Relaxed structures: Fm-3m LiCl(100) on Fm-3m K2PtCl6(111)

10 cells of LiCl(100) on 3 of K2PtCl6(111), with [01-1] along [10-1]; the film is strained by −1.2% and −5.0% in the plane and +2.3% along its normal. The learned potential PET-MAD placed the film on the substrate, for up to three pairs of terminations. DFT then relaxed up to 6 Å on each side of the interface, with the rest of the substrate held and the rest of the film rigid, and the same atoms of each slab alone.

The interface (152 Cl, 24 K, 80 Li and 12 Pt atoms), relaxed in r2SCAN+rVV10:
268
Lattice="6.8319 0 0 -3.416 17.7498 0 0 0 53.76" pbc="T T F"
Cl 1.659 0.957 6.522
Cl 5.177 0.953 6.526
Cl 3.42 4.003 6.521
Cl 1.761 6.869 6.526
Cl 5.075 6.874 6.522
Cl 0.004 9.92 6.521
Cl -1.655 12.786 6.526
Cl 1.659 12.79 6.522
Cl 3.42 15.837 6.521
K 0.004 3.938 6.733
K 3.42 9.855 6.733
K 0.004 15.772 6.733
Pt 0.006 -0.002 7.855
Pt 3.422 5.915 7.855
Pt 0.006 11.832 7.855
Cl 0.002 1.887 9.229
Cl 1.788 4.966 9.227
Cl 5.059 4.974 9.227
Cl 3.418 7.803 9.229
Cl -1.628 10.883 9.227
Cl 1.643 10.89 9.227
Cl 0.002 13.72 9.229
Cl -1.773 16.807 9.227
Cl 1.788 16.799 9.227
K 3.419 1.972 9.303
K 0.003 7.888 9.303
K 3.419 13.805 9.303
K 0 0 12.086
Cl 3.416 0.072 12.137
Cl 1.771 2.922 12.137
Cl 5.061 2.922 12.137
K 3.416 5.917 12.086
Cl 0 5.989 12.137
Cl -1.645 8.839 12.137
Cl 1.645 8.839 12.137
K 0 11.833 12.086
Cl 3.416 11.905 12.137
Cl -1.771 14.755 12.137
Cl 1.771 14.755 12.137
Pt 3.416 1.972 13.481
Pt 0 7.889 13.481
Pt 3.416 13.805 13.481
Cl 1.771 1.022 14.824
Cl 5.061 1.022 14.824
Cl 3.416 3.872 14.824
Cl 1.645 6.939 14.824
Cl 5.187 6.939 14.824
Cl 0 9.789 14.824
Cl -1.771 12.855 14.824
Cl 1.771 12.855 14.824
Cl 3.416 15.705 14.824
K 0 3.944 14.875
K 3.416 9.861 14.875
K 0 15.778 14.875
Cl 0 2.045 17.715
K 3.416 1.972 17.664
Cl 1.645 4.894 17.715
Cl 5.187 4.894 17.715
K 0 7.889 17.664
Cl 3.416 7.961 17.715
Cl -1.771 10.811 17.715
Cl 1.771 10.811 17.715
K 3.416 13.805 17.664
Cl 0 13.878 17.715
Cl -1.645 16.727 17.715
Cl 1.645 16.727 17.715
Pt 0 3.944 19.059
Pt 3.416 9.861 19.059
Pt 0 15.778 19.059
Cl 1.645 2.994 20.402
Cl 5.187 2.994 20.402
Cl 0 5.844 20.402
Cl 1.771 8.911 20.402
Cl 5.061 8.911 20.402
Cl 3.416 11.761 20.402
Cl -1.645 14.828 20.402
Cl 1.645 14.828 20.402
Cl 0 17.677 20.402
K 0 0 20.453
K 3.416 5.917 20.453
K 0 11.833 20.453
Cl 5.194 0.85 23.233
K -0.012 3.984 23.163
Cl 3.393 4.008 23.227
Cl 5.049 6.845 23.208
Cl 1.769 6.866 23.199
K 3.408 9.856 23.236
Cl 1.633 0.822 23.252
Cl -0.02 9.943 23.336
Cl -1.627 12.78 23.34
K -0.002 15.746 23.295
Cl 1.648 12.743 23.366
Cl 3.392 15.771 23.525
Pt 3.399 5.92 24.57
Pt 6.814 0.043 24.697
Pt -0.012 11.824 24.717
K 3.398 2.04 25.692
K -0.017 7.852 25.722
Cl -0.008 2.095 25.771
Cl 1.723 5.014 25.901
Cl 5.051 4.994 25.916
Cl 3.408 7.83 25.875
Cl -1.699 10.874 26.02
K 3.405 13.749 25.967
Cl -0.001 13.764 26.014
Cl 1.627 10.834 26.053
Cl -1.784 16.972 26.135
Cl 1.712 16.999 26.108
Cl 3.34 1.526 28.827
Cl -0.081 8.533 28.84
Li -1.823 17.435 28.879
Li 1.667 17.433 28.92
Cl -0.074 5.023 29.037
Li -1.774 10.384 29.044
Li 1.614 10.392 28.996
Cl 3.343 12.187 28.961
Cl 3.338 15.589 29.006
Cl -0.079 15.684 29.012
Cl -0.079 1.465 29.119
Cl 3.34 5.032 29.129
Cl 3.331 8.63 29.101
Li 1.611 3.265 29.212
Li 5.067 3.269 29.219
Li 1.668 6.787 29.197
Li 5.004 6.789 29.178
Cl -0.079 12.127 29.152
Li -1.728 13.903 29.292
Li 1.572 13.9 29.272
Li -0.077 1.443 31.589
Li 3.335 1.451 31.641
Li -0.08 5.025 31.602
Li 3.338 5.032 31.616
Li 3.334 8.604 31.594
Li -0.077 12.111 31.633
Li 3.333 12.118 31.612
Li -0.08 15.713 31.599
Li 3.337 15.704 31.589
Cl -1.779 17.451 31.633
Cl 1.62 17.451 31.63
Cl 1.635 3.242 31.677
Cl 5.04 3.242 31.678
Cl 1.617 6.818 31.67
Cl 5.055 6.819 31.666
Li -0.079 8.596 31.66
Cl -1.786 10.352 31.651
Cl 1.625 10.353 31.651
Cl -1.79 13.909 31.699
Cl 1.632 13.911 31.693
Cl -0.079 1.48 34.254
Cl 3.337 1.48 34.254
Li 1.629 3.255 34.254
Li 5.045 3.255 34.254
Cl -0.079 5.03 34.254
Cl 3.336 5.03 34.254
Li 1.629 6.805 34.254
Li 5.045 6.805 34.254
Cl -0.079 8.58 34.254
Cl 3.337 8.58 34.254
Li -1.787 10.355 34.254
Li 1.629 10.355 34.254
Cl -0.079 12.13 34.254
Cl 3.336 12.13 34.254
Li -1.787 13.905 34.254
Li 1.629 13.905 34.254
Cl -0.079 15.68 34.254
Cl 3.336 15.68 34.254
Li -1.787 17.455 34.254
Li 1.629 17.455 34.254
Li -0.079 1.48 36.855
Li 3.337 1.48 36.855
Cl 1.629 3.255 36.855
Cl 5.045 3.255 36.855
Li -0.079 5.03 36.855
Li 3.336 5.03 36.855
Cl 1.629 6.805 36.855
Cl 5.045 6.805 36.855
Li -0.079 8.58 36.855
Li 3.337 8.58 36.855
Cl -1.787 10.355 36.855
Cl 1.629 10.355 36.855
Li -0.079 12.13 36.855
Li 3.336 12.13 36.855
Cl -1.787 13.905 36.855
Cl 1.629 13.905 36.855
Li -0.079 15.68 36.855
Li 3.336 15.68 36.855
Cl -1.787 17.455 36.855
Cl 1.629 17.455 36.855
Cl -0.079 1.48 39.455
Cl 3.337 1.48 39.455
Li 1.629 3.255 39.455
Li 5.045 3.255 39.455
Cl -0.079 5.03 39.455
Cl 3.336 5.03 39.455
Li 1.629 6.805 39.455
Li 5.045 6.805 39.455
Cl -0.079 8.58 39.455
Cl 3.337 8.58 39.455
Li -1.787 10.355 39.455
Li 1.629 10.355 39.455
Cl -0.079 12.13 39.455
Cl 3.336 12.13 39.455
Li -1.787 13.905 39.455
Li 1.629 13.905 39.455
Cl -0.079 15.68 39.455
Cl 3.336 15.68 39.455
Li -1.787 17.455 39.455
Li 1.629 17.455 39.455
Li -0.079 1.48 42.056
Li 3.337 1.48 42.056
Cl 1.629 3.255 42.056
Cl 5.045 3.255 42.056
Li -0.079 5.03 42.056
Li 3.336 5.03 42.056
Cl 1.629 6.805 42.056
Cl 5.045 6.805 42.056
Li -0.079 8.58 42.056
Li 3.337 8.58 42.056
Cl -1.787 10.355 42.056
Cl 1.629 10.355 42.056
Li -0.079 12.13 42.056
Li 3.336 12.13 42.056
Cl -1.787 13.905 42.056
Cl 1.629 13.905 42.056
Li -0.079 15.68 42.056
Li 3.336 15.68 42.056
Cl -1.787 17.455 42.056
Cl 1.629 17.455 42.056
Cl -0.079 1.477 44.625
Cl 3.337 1.477 44.625
Cl -0.079 5.027 44.625
Cl 3.337 5.027 44.625
Cl -0.079 8.577 44.625
Cl 3.337 8.577 44.625
Cl -0.079 12.127 44.625
Cl 3.337 12.127 44.625
Cl -0.079 15.677 44.625
Cl 3.337 15.677 44.625
Li 1.633 3.257 44.693
Li 5.049 3.257 44.693
Li 1.633 6.808 44.693
Li 5.049 6.808 44.693
Li -1.783 10.357 44.693
Li 1.633 10.357 44.693
Li -1.783 13.907 44.693
Li 1.633 13.907 44.693
Li -1.783 17.457 44.693
Li 1.633 17.457 44.693
Li -0.078 1.481 47.082
Li 3.338 1.481 47.082
Li -0.078 5.031 47.082
Li 3.338 5.031 47.082
Li -0.078 8.581 47.082
Li 3.338 8.581 47.082
Li -0.078 12.13 47.082
Li 3.338 12.13 47.082
Li -0.078 15.681 47.082
Li 3.338 15.681 47.082
Cl 1.631 3.252 47.271
Cl 5.047 3.252 47.271
Cl 1.631 6.801 47.271
Cl 5.047 6.801 47.271
Cl -1.785 10.351 47.271
Cl 1.631 10.351 47.271
Cl -1.785 13.901 47.271
Cl 1.631 13.901 47.271
Cl -1.785 17.451 47.271
Cl 1.631 17.451 47.271

The strained slab of Fm-3m LiCl(100) alone (80 Cl and 80 Li atoms), relaxed in r2SCAN+rVV10:
160
Lattice="6.8319 0 0 -3.416 17.7498 0 0 0 32" pbc="T T F"
Cl -0.084 1.479 6.882
Cl 3.335 1.477 6.885
Cl -0.082 5.028 6.88
Cl 3.332 5.028 6.878
Cl -0.084 8.579 6.883
Cl 3.336 8.577 6.881
Cl -0.082 12.129 6.878
Cl 3.332 12.128 6.883
Cl -0.083 15.677 6.883
Cl 3.335 15.675 6.884
Li 1.626 3.254 7.08
Li 5.038 3.256 7.08
Li 1.623 6.807 7.081
Li 5.043 6.808 7.081
Li -1.79 10.359 7.081
Li 1.623 10.357 7.086
Li -1.79 13.902 7.08
Li 1.624 13.905 7.079
Li -1.79 17.455 7.088
Li 1.624 17.453 7.086
Li -0.084 1.484 9.434
Li -0.084 5.032 9.44
Li 3.332 5.032 9.442
Li 3.332 8.582 9.434
Li -0.084 12.134 9.447
Li 3.333 12.134 9.446
Li -0.084 15.681 9.441
Li 3.333 15.68 9.449
Li 3.332 1.483 9.456
Cl 1.625 3.255 9.532
Cl 5.042 3.255 9.532
Cl 1.626 6.804 9.533
Cl 5.04 6.803 9.532
Li -0.084 8.581 9.455
Cl -1.79 10.355 9.533
Cl 1.625 10.355 9.533
Cl -1.79 13.905 9.534
Cl 1.625 13.903 9.533
Cl -1.792 17.454 9.532
Cl 1.626 17.454 9.531
Cl -0.084 1.481 12.105
Cl 3.332 1.481 12.105
Li 1.624 3.256 12.105
Li 5.04 3.256 12.105
Cl -0.084 5.031 12.105
Cl 3.332 5.031 12.105
Li 1.624 6.806 12.105
Li 5.04 6.806 12.105
Cl -0.084 8.581 12.105
Cl 3.332 8.581 12.105
Li -1.792 10.356 12.105
Li 1.624 10.356 12.105
Cl -0.084 12.131 12.105
Cl 3.332 12.131 12.105
Li -1.792 13.906 12.105
Li 1.624 13.906 12.105
Cl -0.084 15.681 12.105
Cl 3.332 15.681 12.105
Li -1.792 17.456 12.105
Li 1.624 17.456 12.105
Li -0.084 1.481 14.706
Li 3.332 1.481 14.706
Cl 1.624 3.256 14.706
Cl 5.04 3.256 14.706
Li -0.084 5.031 14.706
Li 3.332 5.031 14.706
Cl 1.624 6.806 14.706
Cl 5.04 6.806 14.706
Li -0.084 8.581 14.706
Li 3.332 8.581 14.706
Cl -1.792 10.356 14.706
Cl 1.624 10.356 14.706
Li -0.084 12.131 14.706
Li 3.332 12.131 14.706
Cl -1.792 13.906 14.706
Cl 1.624 13.906 14.706
Li -0.084 15.681 14.706
Li 3.332 15.681 14.706
Cl -1.792 17.456 14.706
Cl 1.624 17.456 14.706
Cl -0.084 1.481 17.306
Cl 3.332 1.481 17.306
Li 1.624 3.256 17.306
Li 5.04 3.256 17.306
Cl -0.084 5.031 17.306
Cl 3.332 5.031 17.306
Li 1.624 6.806 17.306
Li 5.04 6.806 17.306
Cl -0.084 8.581 17.306
Cl 3.332 8.581 17.306
Li -1.792 10.356 17.306
Li 1.624 10.356 17.306
Cl -0.084 12.131 17.306
Cl 3.332 12.131 17.306
Li -1.792 13.906 17.306
Li 1.624 13.906 17.306
Cl -0.084 15.681 17.306
Cl 3.332 15.681 17.306
Li -1.792 17.456 17.306
Li 1.624 17.456 17.306
Li -0.084 1.481 19.907
Li 3.332 1.481 19.907
Cl 1.624 3.256 19.907
Cl 5.04 3.256 19.907
Li -0.084 5.031 19.907
Li 3.332 5.031 19.907
Cl 1.624 6.806 19.907
Cl 5.04 6.806 19.907
Li -0.084 8.581 19.907
Li 3.332 8.581 19.907
Cl -1.792 10.356 19.907
Cl 1.624 10.356 19.907
Li -0.084 12.131 19.907
Li 3.332 12.131 19.907
Cl -1.792 13.906 19.907
Cl 1.624 13.906 19.907
Li -0.084 15.681 19.907
Li 3.332 15.681 19.907
Cl -1.792 17.456 19.907
Cl 1.624 17.456 19.907
Cl -0.083 1.479 22.476
Cl 3.333 1.479 22.476
Li 1.629 3.259 22.544
Li 5.045 3.259 22.544
Cl -0.083 5.029 22.476
Cl 3.333 5.029 22.476
Li 1.629 6.809 22.544
Li 5.045 6.809 22.544
Cl -0.083 8.579 22.476
Cl 3.333 8.579 22.476
Li -1.787 10.359 22.544
Li 1.629 10.359 22.544
Cl -0.083 12.129 22.476
Cl 3.333 12.129 22.476
Li -1.787 13.909 22.544
Li 1.629 13.909 22.544
Cl -0.083 15.679 22.476
Cl 3.333 15.679 22.476
Li -1.787 17.459 22.544
Li 1.629 17.459 22.544
Li -0.082 1.482 24.933
Li 3.334 1.482 24.933
Li -0.082 5.032 24.933
Li 3.334 5.032 24.933
Li -0.082 8.582 24.933
Li 3.334 8.582 24.933
Li -0.082 12.132 24.933
Li 3.334 12.132 24.933
Li -0.082 15.682 24.933
Li 3.334 15.682 24.933
Cl 1.627 3.253 25.122
Cl 5.043 3.253 25.122
Cl 1.627 6.803 25.122
Cl 5.043 6.803 25.122
Cl -1.789 10.353 25.122
Cl 1.627 10.353 25.122
Cl -1.789 13.903 25.122
Cl 1.626 13.903 25.122
Cl -1.789 17.453 25.122
Cl 1.627 17.453 25.122
